Relaxed structures: Pnma Sr3GeO(100) on Pn-3m Cu2O(110)

1 cell of Sr3GeO(100) on 3 of Cu2O(110), with [001] along [1-11]; the film is strained by +3.1% and +3.0% in the plane and −1.5% along its normal. The learned potential PET-MAD placed the film on the substrate, for up to three pairs of terminations. DFT then relaxed up to 6 Å on each side of the interface, with the rest of the substrate held and the rest of the film rigid, and the same atoms of each slab alone.

The interface (96 Cu, 14 Ge, 62 O and 42 Sr atoms), relaxed in r2SCAN+rVV10:
214
Lattice="4.2398 5.996 0 -8.4796 5.996 0 0 0 60.48" pbc="T T F"
Cu -2.422 3.002 6.686
Cu 1.818 3.002 6.686
Cu -2.422 8.998 6.686
O -4.191 3.002 7.339
O 0.049 3.002 7.339
O -4.191 8.998 7.339
O -6.235 6.001 7.368
O -1.995 6.001 7.368
O 2.245 6.001 7.368
Cu -0.877 1.411 7.497
Cu -5.115 4.595 7.501
Cu -0.875 4.595 7.501
Cu -5.117 7.407 7.497
Cu -0.877 7.407 7.497
Cu -5.115 10.591 7.501
Cu -7.337 6.001 8.815
Cu -3.097 6.001 8.815
Cu 1.143 6.001 8.815
Cu -3.316 2.997 9.002
Cu 0.923 2.997 9.002
Cu -3.316 8.993 9.002
O -8.429 6.001 10.315
O -4.189 6.001 10.315
O 0.05 6.001 10.315
Cu -1 1.518 10.358
O -2.087 3.004 10.382
Cu -5.236 4.486 10.353
Cu -0.996 4.486 10.353
Cu -5.24 7.514 10.358
Cu -1 7.514 10.358
O -6.327 9 10.382
O -2.087 9 10.382
Cu -5.236 10.482 10.353
Cu -3.18 2.998 11.837
Cu 1.06 2.998 11.837
Cu -7.42 5.996 11.837
Cu -3.18 5.996 11.837
Cu 1.06 5.996 11.837
Cu -3.18 8.994 11.837
Cu -1.06 1.499 13.336
O -4.24 2.998 13.336
O 0 2.998 13.336
Cu -5.3 4.497 13.336
Cu -1.06 4.497 13.336
Cu 3.18 4.497 13.336
O -6.36 5.996 13.336
O -2.12 5.996 13.336
O 2.12 5.996 13.336
Cu -5.3 7.495 13.336
Cu -1.06 7.495 13.336
O -4.24 8.994 13.336
Cu -3.18 2.998 14.835
Cu 1.06 2.998 14.835
Cu -7.42 5.996 14.835
Cu -3.18 5.996 14.835
Cu 1.06 5.996 14.835
Cu -3.18 8.994 14.835
O 0 0 16.334
Cu -1.06 1.499 16.334
O -2.12 2.998 16.334
O 2.12 2.998 16.334
Cu -5.3 4.497 16.334
Cu -1.06 4.497 16.334
Cu 3.18 4.497 16.334
O -4.24 5.996 16.334
O 0 5.996 16.334
Cu -5.3 7.495 16.334
Cu -1.06 7.495 16.334
O -2.12 8.994 16.334
Cu -3.18 2.998 17.833
Cu 1.06 2.998 17.833
Cu -7.42 5.996 17.833
Cu -3.18 5.996 17.833
Cu 1.06 5.996 17.833
Cu -3.18 8.994 17.833
Cu -1.06 1.499 19.332
O -4.24 2.998 19.332
O 0 2.998 19.332
Cu -5.3 4.497 19.332
Cu -1.06 4.497 19.332
Cu 3.18 4.497 19.332
O -6.36 5.996 19.332
O -2.12 5.996 19.332
O 2.12 5.996 19.332
Cu -5.3 7.495 19.332
Cu -1.06 7.495 19.332
O -4.24 8.994 19.332
Cu -3.18 2.998 20.831
Cu 1.06 2.998 20.831
Cu -7.42 5.996 20.831
Cu -3.18 5.996 20.831
Cu 1.06 5.996 20.831
Cu -3.18 8.994 20.831
O 0 0 22.33
Cu -1.06 1.499 22.33
O -2.12 2.998 22.33
O 2.12 2.998 22.33
Cu -5.3 4.497 22.33
Cu -1.06 4.497 22.33
Cu 3.18 4.497 22.33
O -4.24 5.996 22.33
O 0 5.996 22.33
Cu -5.3 7.495 22.33
Cu -1.06 7.495 22.33
O -2.12 8.994 22.33
Cu -3.18 2.998 23.829
Cu 1.06 2.998 23.829
Cu -7.42 5.996 23.829
Cu -3.18 5.996 23.829
Cu 1.06 5.996 23.829
Cu -3.18 8.994 23.829
O -0.096 8.995 25.25
Cu -1.107 1.454 25.314
O -0.025 2.947 25.298
Cu -5.342 4.53 25.257
Cu -1.055 4.462 25.27
Cu 3.213 4.544 25.308
O -2.106 5.961 25.31
O -6.338 6.069 25.296
Cu -1.101 7.48 25.315
Cu -5.242 7.561 25.28
O 2.033 5.973 25.393
O -4.156 9.057 25.374
Cu -3.229 3.011 26.707
Cu 1.19 3.067 26.675
Cu -3.29 5.902 26.706
Cu -7.358 6.122 26.83
Cu -3.166 8.94 26.948
Cu 1.123 6.115 27.02
Cu -5.019 10.668 27.938
Cu -0.923 1.706 28.036
O -1.993 3.202 28.021
Cu -0.944 4.749 28.048
Cu -5.325 7.478 28.009
O -6.084 9.17 28.04
O -4.424 5.849 28.122
Cu -5.483 4.346 28.196
Cu -0.908 7.587 28.191
O -8.302 6.234 28.434
O 0.188 6.127 28.625
O -2.265 8.829 28.563
Cu -6.827 6.562 29.888
Cu -1.912 3.23 29.958
Cu 3.365 6.101 30.037
Sr -3.085 6.303 30.029
Sr 1.245 3.7 30.055
Sr -3.225 9.714 30.814
Sr 0.363 6.931 31.216
O 2.431 5.458 31.473
O -1.641 8.23 31.64
Ge -5.691 7.15 31.785
Ge -1.469 4.147 31.963
Sr -0.494 1.188 32.954
Sr -4.556 3.905 33.067
Sr 1.937 4.048 33.481
Sr -2.694 7.178 33.515
Ge 0.533 6.909 34.942
O 0.546 2.389 35.039
Sr -1.383 4.166 35.113
O -3.772 5.381 35.064
Sr -6.069 6.588 35.075
Ge -3.704 9.906 35.129
Sr -0.901 0.922 36.61
Sr -4.636 3.562 36.611
Sr 1.722 3.562 36.953
Sr -3.021 6.915 36.955
Ge -1.604 3.877 38.441
O 2.641 5.39 38.534
O -1.604 8.387 38.534
Sr -3.479 10.233 38.498
Sr 0.279 6.542 38.572
Ge -5.835 6.901 38.622
Sr -0.681 1.219 40.113
Sr -4.419 3.86 40.114
Sr 1.942 3.861 40.458
Sr -2.805 7.218 40.459
Ge 0.522 6.902 41.944
O 0.518 2.39 42.037
O -3.719 5.388 42.038
Sr -6.081 6.541 42.004
Sr -1.359 4.238 42.074
Ge -3.726 9.876 42.128
Sr -0.901 0.922 43.618
Sr -4.636 3.562 43.62
Sr 1.722 3.562 43.961
Sr -3.021 6.915 43.963
Ge -1.604 3.877 45.449
O 2.641 5.39 45.543
O -1.604 8.387 45.542
Sr -3.479 10.233 45.507
Sr 0.279 6.542 45.581
Ge -5.835 6.901 45.631
Sr -0.681 1.219 47.122
Sr -4.419 3.86 47.123
Sr 1.942 3.861 47.467
Sr -2.805 7.218 47.467
Ge 0.49 6.848 48.896
O 0.518 2.405 49.036
Sr -1.357 4.234 49.032
O -3.7 5.39 49.034
Sr -6.042 6.602 49.039
Ge -3.747 9.844 49.092
Sr -0.932 0.829 50.458
Sr -4.707 3.498 50.459
Sr 1.57 3.518 51.184
Sr -3.004 6.753 51.184
Ge -1.695 3.753 52.34
Sr -3.619 10.033 52.336
Ge -6.015 6.643 52.435
O 2.696 5.572 52.471
Sr 0.309 6.593 52.545
O -1.442 8.497 52.472
Sr -0.372 1.253 53.814
Sr -4.498 4.167 53.814

The strained slab of Pnma Sr3GeO(100) alone (14 Ge, 14 O and 42 Sr atoms), relaxed in r2SCAN+rVV10:
70
Lattice="4.2398 5.996 0 -8.4796 5.996 0 0 0 38.4" pbc="T T F"
Sr 1.419 3.597 7.41
Sr -2.916 6.662 7.411
Ge -1.403 4.203 8.837
O 2.59 5.269 8.77
O -1.73 8.323 8.77
Sr -3.535 10.182 8.758
Sr 0.464 6.845 8.883
Ge -5.697 7.125 8.904
Sr -0.495 1.295 10.059
Sr -4.447 4.09 10.061
Sr 1.944 4.043 10.769
Sr -2.67 7.305 10.77
Ge 0.557 6.974 12.142
O 0.538 2.432 12.205
Sr -1.393 4.217 12.209
O -3.719 5.442 12.206
Sr -6.048 6.629 12.206
Ge -3.671 9.99 12.295
Sr -0.88 0.981 13.772
Sr -4.615 3.621 13.773
Sr 1.743 3.621 14.115
Sr -3 6.974 14.117
Ge -1.583 3.936 15.603
O 2.662 5.449 15.696
Sr 0.3 6.601 15.734
O -1.583 8.446 15.696
Sr -3.457 10.292 15.66
Ge -5.814 6.96 15.784
Sr -0.66 1.278 17.275
Sr -4.398 3.918 17.276
Sr 1.963 3.92 17.62
Sr -2.784 7.277 17.621
Ge 0.543 6.961 19.106
O 0.539 2.449 19.199
Sr -1.338 4.296 19.236
O -3.698 5.447 19.2
Sr -6.06 6.6 19.166
Ge -3.705 9.934 19.29
Sr -0.88 0.981 20.78
Sr -4.615 3.621 20.782
Sr 1.743 3.621 21.123
Sr -3 6.974 21.125
Ge -1.583 3.936 22.611
O 2.662 5.449 22.705
Sr 0.3 6.601 22.743
O -1.583 8.446 22.704
Sr -3.457 10.292 22.669
Ge -5.814 6.96 22.793
Sr -0.66 1.278 24.284
Sr -4.398 3.918 24.285
Sr 1.963 3.92 24.629
Sr -2.784 7.277 24.629
Ge 0.511 6.906 26.058
O 0.539 2.464 26.198
Sr -1.336 4.293 26.194
O -3.679 5.449 26.196
Sr -6.021 6.661 26.201
Ge -3.726 9.903 26.254
Sr -0.911 0.888 27.62
Sr -4.686 3.557 27.621
Sr 1.591 3.577 28.346
Sr -2.983 6.812 28.346
Ge -1.674 3.811 29.502
Sr -3.598 10.092 29.498
O 2.717 5.631 29.633
Ge -5.994 6.702 29.597
O -1.421 8.556 29.634
Sr 0.331 6.651 29.707
Sr -0.351 1.312 30.977
Sr -4.477 4.226 30.976

The interface (96 Cu, 14 Ge, 62 O and 42 Sr atoms), relaxed in r2SCAN+rVV10:
214
Lattice="4.2398 5.996 0 -8.4796 5.996 0 0 0 60.48" pbc="T T F"
Cu -2.422 3.002 6.692
Cu 1.818 3.002 6.692
Cu -2.422 8.998 6.692
O -4.191 3.002 7.345
O 0.049 3.002 7.345
O -4.191 8.998 7.345
O -6.235 6.001 7.374
O -1.995 6.001 7.374
O 2.245 6.001 7.374
Cu -0.877 1.411 7.503
Cu -5.115 4.595 7.507
Cu -0.875 4.595 7.507
Cu -5.117 7.407 7.503
Cu -0.877 7.407 7.503
Cu -5.115 10.591 7.507
Cu -7.337 6.001 8.821
Cu -3.097 6.001 8.821
Cu 1.143 6.001 8.821
Cu -3.316 2.997 9.008
Cu 0.923 2.997 9.008
Cu -3.316 8.993 9.008
O -8.429 6.001 10.321
O -4.189 6.001 10.321
O 0.05 6.001 10.321
Cu -1 1.518 10.364
O -2.087 3.004 10.388
Cu -5.236 4.486 10.359
Cu -0.996 4.486 10.359
Cu -5.24 7.514 10.364
Cu -1 7.514 10.364
O -6.327 9 10.388
O -2.087 9 10.388
Cu -5.236 10.482 10.359
Cu -3.18 2.998 11.843
Cu 1.06 2.998 11.843
Cu -7.42 5.996 11.843
Cu -3.18 5.996 11.843
Cu 1.06 5.996 11.843
Cu -3.18 8.994 11.843
Cu -1.06 1.499 13.342
O -4.24 2.998 13.342
O 0 2.998 13.342
Cu -5.3 4.497 13.342
Cu -1.06 4.497 13.342
Cu 3.18 4.497 13.342
O -6.36 5.996 13.342
O -2.12 5.996 13.342
O 2.12 5.996 13.342
Cu -5.3 7.495 13.342
Cu -1.06 7.495 13.342
O -4.24 8.994 13.342
Cu -3.18 2.998 14.841
Cu 1.06 2.998 14.841
Cu -7.42 5.996 14.841
Cu -3.18 5.996 14.841
Cu 1.06 5.996 14.841
Cu -3.18 8.994 14.841
O 0 0 16.34
Cu -1.06 1.499 16.34
O -2.12 2.998 16.34
O 2.12 2.998 16.34
Cu -5.3 4.497 16.34
Cu -1.06 4.497 16.34
Cu 3.18 4.497 16.34
O -4.24 5.996 16.34
O 0 5.996 16.34
Cu -5.3 7.495 16.34
Cu -1.06 7.495 16.34
O -2.12 8.994 16.34
Cu -3.18 2.998 17.839
Cu 1.06 2.998 17.839
Cu -7.42 5.996 17.839
Cu -3.18 5.996 17.839
Cu 1.06 5.996 17.839
Cu -3.18 8.994 17.839
Cu -1.06 1.499 19.338
O -4.24 2.998 19.338
O 0 2.998 19.338
Cu -5.3 4.497 19.338
Cu -1.06 4.497 19.338
Cu 3.18 4.497 19.338
O -6.36 5.996 19.338
O -2.12 5.996 19.338
O 2.12 5.996 19.338
Cu -5.3 7.495 19.338
Cu -1.06 7.495 19.338
O -4.24 8.994 19.338
Cu -3.18 2.998 20.837
Cu 1.06 2.998 20.837
Cu -7.42 5.996 20.837
Cu -3.18 5.996 20.837
Cu 1.06 5.996 20.837
Cu -3.18 8.994 20.837
O 0 0 22.336
Cu -1.06 1.499 22.336
O -2.12 2.998 22.336
O 2.12 2.998 22.336
Cu -5.3 4.497 22.336
Cu -1.06 4.497 22.336
Cu 3.18 4.497 22.336
O -4.24 5.996 22.336
O 0 5.996 22.336
Cu -5.3 7.495 22.336
Cu -1.06 7.495 22.336
O -2.12 8.994 22.336
Cu -3.18 2.998 23.835
Cu 1.06 2.998 23.835
Cu -7.42 5.996 23.835
Cu -3.18 5.996 23.835
Cu 1.06 5.996 23.835
Cu -3.18 8.994 23.835
Cu -5.263 7.491 25.226
Cu -5.228 10.539 25.202
Cu -1.047 1.58 25.305
O -0.023 3.099 25.315
Cu -5.293 4.425 25.289
O -6.308 5.982 25.276
O 2.182 6.048 25.275
Cu -1.103 7.403 25.33
O 0.01 8.899 25.337
O -4.213 8.994 25.324
Cu -1.182 4.529 25.365
O -2.308 5.984 25.464
Cu 1.297 3.067 26.599
Cu -7.423 6.355 26.728
Cu -3.024 8.804 26.736
Cu 1.091 5.928 26.75
Cu -3.185 2.91 26.882
Cu -3.395 5.833 27.011
Cu -4.682 10.576 27.731
Cu -5.996 4.711 27.751
Cu -1.003 7.138 27.946
O -5.91 9.131 27.898
Cu -5.131 7.485 28.084
Cu -1.226 4.353 28.191
O -1.87 8.748 28.173
O 0.078 0.343 28.301
Cu -1.223 1.622 28.341
O 0.08 5.627 28.256
O -4.553 5.789 28.492
O -2.406 3.016 28.578
Cu -3.28 8.895 29.554
Sr -4.41 3.64 29.884
Sr 1.851 4.128 29.913
Cu -3.589 11.345 29.895
Cu -0.015 6.382 30.08
Sr -5.302 6.882 31.231
Sr -1.394 3.494 31.422
O 0.968 2.513 31.524
O -3.472 5.128 31.612
Ge -3.465 9.828 31.672
Ge 1.013 6.933 31.975
Sr -2.039 6.787 32.828
Sr 0.01 0.713 33.103
Sr 1.722 3.932 33.291
Sr -4.455 4.053 33.496
Ge -1.289 3.764 34.919
O 2.984 5.25 35.032
Ge -5.565 6.805 34.986
O -1.331 8.279 35.023
Sr -3.599 9.458 35.004
Sr 1.066 7.083 35.095
Sr 1.543 3.805 36.554
Sr -2.192 6.446 36.556
Sr -0.073 0.45 36.897
Sr -4.816 3.803 36.899
Ge 0.841 6.761 38.385
Sr -5.274 7.12 38.443
O 0.846 2.277 38.478
Sr -1.517 3.429 38.516
O -3.399 5.275 38.478
Ge -3.391 9.784 38.566
Sr 1.763 4.102 40.057
Sr -1.975 6.743 40.059
Sr 0.146 0.749 40.403
Sr -4.6 4.106 40.403
Ge -1.273 3.79 41.888
Sr -3.637 9.424 41.948
O 2.962 5.274 41.982
Sr 1.085 7.121 42.018
O -1.274 8.271 41.983
Ge -5.522 6.763 42.072
Sr 1.543 3.805 43.563
Sr -2.192 6.446 43.564
Sr -0.073 0.45 43.905
Sr -4.816 3.803 43.908
Ge 0.841 6.761 45.394
O 0.846 2.277 45.487
Sr -1.517 3.429 45.525
O -3.399 5.275 45.487
Sr -5.274 7.12 45.451
Ge -3.391 9.784 45.575
Sr 1.763 4.102 47.066
Sr -1.975 6.743 47.067
Sr 0.146 0.749 47.411
Sr -4.6 4.106 47.412
Ge -1.187 3.749 48.919
O 2.956 5.28 48.959
Sr 1.063 7.133 49.011
O -1.258 8.294 48.962
Sr -3.624 9.422 48.956
Ge -5.494 6.744 49.067
Sr -2.251 6.453 50.444
Sr 0.078 0.599 50.617
Sr 1.721 3.982 50.831
Sr -4.779 3.795 51.127
Ge 0.794 6.817 52.337
Ge -3.54 9.713 52.366
Sr -1.42 3.528 52.471
O -3.221 5.562 52.483
Sr -5.433 7.049 52.528
O 0.535 1.897 52.569
Sr 3.558 6.132 53.822
Sr -1.976 7.216 53.762

The strained slab of Pnma Sr3GeO(100) alone (14 Ge, 14 O and 42 Sr atoms), relaxed in r2SCAN+rVV10:
70
Lattice="4.2398 5.996 0 -8.4796 5.996 0 0 0 38.4" pbc="T T F"
Sr 2.332 4.447 7.339
Sr -0.602 9.364 7.411
O 1.139 2.69 8.606
Sr -1.367 3.555 8.671
O -3.58 5.021 8.705
Sr -5.404 7.034 8.72
Ge 0.951 6.88 8.842
Ge -3.388 9.771 8.871
Sr -2.062 6.775 10.053
Sr -0.058 0.615 10.36
Sr 1.626 3.954 10.554
Sr -4.542 4.101 10.725
Ge -1.314 3.814 12.096
O 2.958 5.294 12.222
Ge -5.615 6.829 12.217
Sr 1.042 7.125 12.221
O -1.313 8.27 12.223
Sr -3.621 9.445 12.175
Sr 1.527 3.823 13.772
Sr -2.208 6.463 13.773
Sr -0.089 0.467 14.114
Sr -4.832 3.82 14.117
Ge 0.825 6.778 15.603
O 0.83 2.294 15.696
Sr -1.533 3.447 15.734
O -3.415 5.292 15.696
Sr -5.29 7.138 15.66
Ge -3.407 9.802 15.784
Sr 1.747 4.12 17.275
Sr -1.991 6.76 17.276
Sr 0.13 0.766 17.62
Sr -4.616 4.123 17.621
Ge -1.289 3.807 19.106
O 2.946 5.291 19.199
Sr 1.069 7.138 19.236
O -1.29 8.289 19.2
Sr -3.653 9.442 19.166
Ge -5.538 6.78 19.29
Sr 1.527 3.823 20.78
Sr -2.208 6.463 20.782
Sr -0.089 0.467 21.123
Sr -4.832 3.82 21.125
Ge 0.825 6.778 22.611
O 0.83 2.294 22.704
Sr -1.533 3.447 22.742
O -3.415 5.292 22.704
Sr -5.29 7.138 22.669
Ge -3.407 9.802 22.793
Sr 1.747 4.12 24.284
Sr -1.991 6.76 24.285
Sr 0.13 0.766 24.629
Sr -4.616 4.123 24.629
Ge -1.202 3.766 26.137
O 2.94 5.297 26.176
Sr 1.047 7.151 26.229
O -1.274 8.312 26.18
Sr -3.64 9.439 26.173
Ge -5.51 6.761 26.285
Sr -2.267 6.47 27.661
Sr 0.062 0.616 27.835
Sr 1.705 3.999 28.048
Sr -4.795 3.812 28.344
Ge 0.778 6.834 29.554
Ge -3.555 9.73 29.584
Sr -1.436 3.545 29.689
O -3.237 5.579 29.701
Sr -5.449 7.066 29.746
O 0.52 1.914 29.787
Sr 3.542 6.149 31.04
Sr -1.992 7.233 30.98
